Relaxed surfaces of IrGe2 (P2/m)

Miller indices refer to the conventional cell with roughly a = 5.8 Å, b = 2.9 Å, c = 9.0 Å, beta = 99.0°. A slab's termination, or an adsorbate's site, needn't be the most stable one. Unless it was free, the lattice is the bulk crystal's, which may come from another functional.

A (001) slab (12 Ge and 6 Ir atoms), relaxed in r2SCAN:
18
Lattice="2.9203 0 0 0 5.8314 0 0 0 30.6203" pbc="T T F"
Ge 0 4.834 7.34
Ir 1.46 2.984 7.911
Ge 0 1.124 8.623
Ge 1.46 3.902 10.161
Ir 0 5.804 10.845
Ge 1.46 1.878 11.655
Ge 0 4.733 13.074
Ir 1.46 2.879 14.016
Ge 0 0.858 14.585
Ge 0 3.564 16.035
Ir 1.46 1.543 16.604
Ge 0 5.52 17.547
Ge 1.46 2.543 18.966
Ir 0 4.449 19.775
Ge 1.46 0.519 20.46
Ge 0 3.298 21.998
Ir 1.46 1.437 22.709
Ge 0 5.42 23.28

A (101) slab (18 Ge and 9 Ir atoms), relaxed in r2SCAN:
27
Lattice="2.9203 0 0 0 11.4628 0 0 0 27.3139" pbc="T T F"
Ge 1.46 10.417 7.423
Ge 0 5.676 7.483
Ge 0 2.425 8.726
Ir 1.46 7.211 9.049
Ir 0 0.066 9.16
Ir 1.46 4.307 9.359
Ge 0 9.106 9.657
Ge 0 5.932 10.626
Ge 1.46 0.658 11.157
Ge 1.46 3.109 11.679
Ge 0 9.182 12.158
Ge 0 6.064 13.097
Ir 1.46 10.861 13.41
Ir 0 3.684 13.657
Ir 1.46 7.969 13.904
Ge 0 1.304 14.217
Ge 0 9.649 15.155
Ge 1.46 4.259 15.635
Ge 1.46 6.71 16.157
Ge 0 1.436 16.688
Ge 0 9.724 17.656
Ir 1.46 3.061 17.955
Ir 0 7.302 18.154
Ir 1.46 0.156 18.265
Ge 0 4.942 18.588
Ge 0 1.691 19.831
Ge 1.46 8.413 19.891

A (110) slab (24 Ge and 12 Ir atoms), relaxed in r2SCAN:
36
Lattice="6.5218 0 0 -1.2605 8.9085 0 0 0 23.4241" pbc="T T F"
Ge 4.543 5.172 7.079
Ge 2.541 0.874 7.512
Ge 5.62 2.17 7.541
Ir 2.303 5.757 7.783
Ir 0.25 0.07 7.891
Ge 0.016 6.738 7.98
Ge 3.157 8.05 8.021
Ir 3.443 3.15 8.068
Ge 0.993 3.675 8.216
Ge 3.248 5.023 9.858
Ge 1.054 0.616 10.091
Ge 4.203 2.026 10.108
Ir 0.698 5.554 10.182
Ir 3.935 8.721 10.414
Ir 1.875 2.955 10.579
Ge 5.013 6.527 10.729
Ge 1.605 7.896 10.76
Ge 5.987 3.498 11.058
Ge 1.873 4.856 12.366
Ge 6.255 0.457 12.664
Ge 2.847 1.826 12.695
Ir -0.536 5.398 12.845
Ir 2.665 8.541 13.01
Ir 0.64 2.8 13.242
Ge 3.658 6.328 13.316
Ge 0.284 7.738 13.333
Ge 4.613 3.331 13.566
Ge 0.346 4.678 15.208
Ge 4.704 0.304 15.403
Ge 1.322 1.616 15.444
Ir 4.417 5.204 15.356
Ir 1.089 8.284 15.533
Ir 5.557 2.596 15.641
Ge 2.24 6.184 15.883
Ge 5.319 7.479 15.912
Ge 3.317 3.181 16.345

A (102) slab (24 Ge and 12 Ir atoms), relaxed in r2SCAN:
36
Lattice="2.9203 0 0 0 15.8068 0 0 0 27.2687" pbc="T T F"
Ge 1.46 4.803 7.262
Ge 0 8.392 7.626
Ir 1.46 10.337 7.904
Ge 0 12.24 8.428
Ir 0 6.229 8.7
Ge 0 0.041 8.897
Ge 0 4.023 9.841
Ir 1.46 2.039 9.876
Ge 1.46 9.879 10.308
Ge 1.46 7.367 10.458
Ge 0 13.174 10.755
Ir 1.46 15.184 11.044
Ge 0 1.29 11.759
Ir 0 11.021 11.981
Ge 0 4.825 12.248
Ir 1.46 6.8 12.979
Ge 0 8.87 13.193
Ge 1.46 14.649 13.551
Ge 1.46 12.142 13.718
Ge 0 2.114 14.076
Ir 1.46 4.185 14.29
Ge 0 6.159 15.02
Ir 0 15.77 15.288
Ge 0 9.694 15.51
Ir 1.46 11.607 16.225
Ge 0 13.617 16.513
Ge 1.46 3.617 16.811
Ge 1.46 1.105 16.961
Ge 0 6.961 17.427
Ir 1.46 8.945 17.392
Ge 0 10.943 18.372
Ir 0 4.755 18.568
Ge 0 14.551 18.84
Ir 1.46 0.647 19.364
Ge 0 2.592 19.642
Ge 1.46 6.181 20.007

A (001) slab (6 Ge and 3 Ir atoms), relaxed in RPBE:
9
Lattice="2.9616 0 0 0 5.9279 0 0 0 21.8295" pbc="T T F"
Ge 0 4.904 7.299
Ir 1.481 3.036 7.919
Ge 0 1.138 8.633
Ge 1.481 4.009 10.182
Ir 0 0 10.915
Ge 1.481 1.919 11.647
Ge 0 4.79 13.197
Ir 1.481 2.892 13.91
Ge 0 1.024 14.53

A (001) slab with H added as an adsorbate (12 Ge, 1 H and 6 Ir atoms), relaxed in RPBE with the first 10 atoms held:
19
Lattice="5.9233 0 0 0 5.9279 0 0 0 21.8295" pbc="T T F"
Ge 0 4.904 6.049
Ge 2.962 4.904 6.049
Ir 1.481 3.036 6.669
Ir 4.442 3.036 6.669
Ge 0 1.138 7.383
Ge 2.962 1.138 7.383
Ge 1.481 4.009 8.932
Ge 4.442 4.009 8.932
Ir 0 0 9.665
Ir 2.962 0 9.665
Ge 1.463 1.919 10.39
Ge 4.461 1.919 10.39
Ge 2.962 4.733 11.923
Ge 0 4.881 11.97
Ir 1.453 2.875 12.655
Ir 4.47 2.875 12.655
Ge 2.962 1.004 13.129
Ge 0 0.987 13.505
H 0 0.677 15.048

A (001) slab with H added as an adsorbate (12 Ge, 1 H and 6 Ir atoms), relaxed in RPBE with the first 10 atoms held:
19
Lattice="5.9233 0 0 0 5.9279 0 0 0 21.8295" pbc="T T F"
Ge 0 4.904 6.049
Ge 2.962 4.904 6.049
Ir 1.481 3.036 6.669
Ir 4.442 3.036 6.669
Ge 0 1.138 7.383
Ge 2.962 1.138 7.383
Ge 1.481 4.009 8.932
Ge 4.442 4.009 8.932
Ir 0 0 9.665
Ir 2.962 0 9.665
Ge 4.442 1.925 10.394
Ge 1.481 1.935 10.458
Ge 0.013 4.8 11.929
Ge 2.948 4.8 11.929
Ir 4.442 2.93 12.674
Ir 1.481 2.964 12.855
Ge 0.013 1.047 13.197
Ge 2.949 1.047 13.197
H 1.481 3.774 14.272
